Relaxed structures: F-43m GaAs(110) on Fd-3m ZnGa2O4(110)

2 cells of GaAs(110) on 1 of ZnGa2O4(110), with [001] along [1-10]; the film is strained by +4.2% and +4.2% in the plane and −1.8% along its normal. The learned potential PET-MAD placed the film on the substrate, for up to three pairs of terminations. DFT then relaxed up to 6 Å on each side of the interface, with the rest of the substrate held and the rest of the film rigid, and the same atoms of each slab alone.

The strained slab of F-43m GaAs(110) alone (24 As and 24 Ga atoms), relaxed in r2SCAN+rVV10:
48
Lattice="5.8848 0 0 0 8.3223 0 0 0 35.84" pbc="T T F"
As 0.454 3.414 6.952
As 0.455 7.575 6.953
Ga 1.631 1.335 7.596
Ga 1.632 5.496 7.596
Ga 4.988 3.419 9.026
Ga 4.988 7.581 9.026
As 3.56 1.338 9.093
As 3.561 5.499 9.093
As 0.578 3.423 11.047
As 0.577 7.583 11.048
Ga 2.027 1.342 11.067
Ga 2.028 5.503 11.066
As 3.542 1.341 13.018
Ga 4.979 3.422 13.019
As 3.542 5.503 13.018
Ga 4.979 7.583 13.019
Ga 2.037 1.341 14.98
As 0.6 3.422 14.979
Ga 2.037 5.502 14.98
As 0.6 7.583 14.979
As 3.542 1.341 16.94
Ga 4.979 3.422 16.94
As 3.542 5.503 16.94
Ga 4.979 7.583 16.94
Ga 2.037 1.341 18.901
As 0.6 3.422 18.901
Ga 2.037 5.502 18.901
As 0.6 7.583 18.901
As 3.542 1.341 20.861
Ga 4.979 3.422 20.862
As 3.542 5.503 20.861
Ga 4.979 7.583 20.862
Ga 2.037 1.341 22.823
As 0.6 3.422 22.822
Ga 2.037 5.502 22.823
As 0.6 7.583 22.822
As 3.52 1.342 24.793
Ga 4.97 3.422 24.774
As 3.52 5.503 24.793
Ga 4.97 7.584 24.774
As 0.618 3.419 26.748
As 0.618 7.58 26.748
Ga 2.046 1.339 26.814
Ga 2.046 5.5 26.814
Ga 4.574 3.415 28.245
Ga 4.574 7.576 28.245
As 3.397 1.333 28.888
As 3.397 5.494 28.888
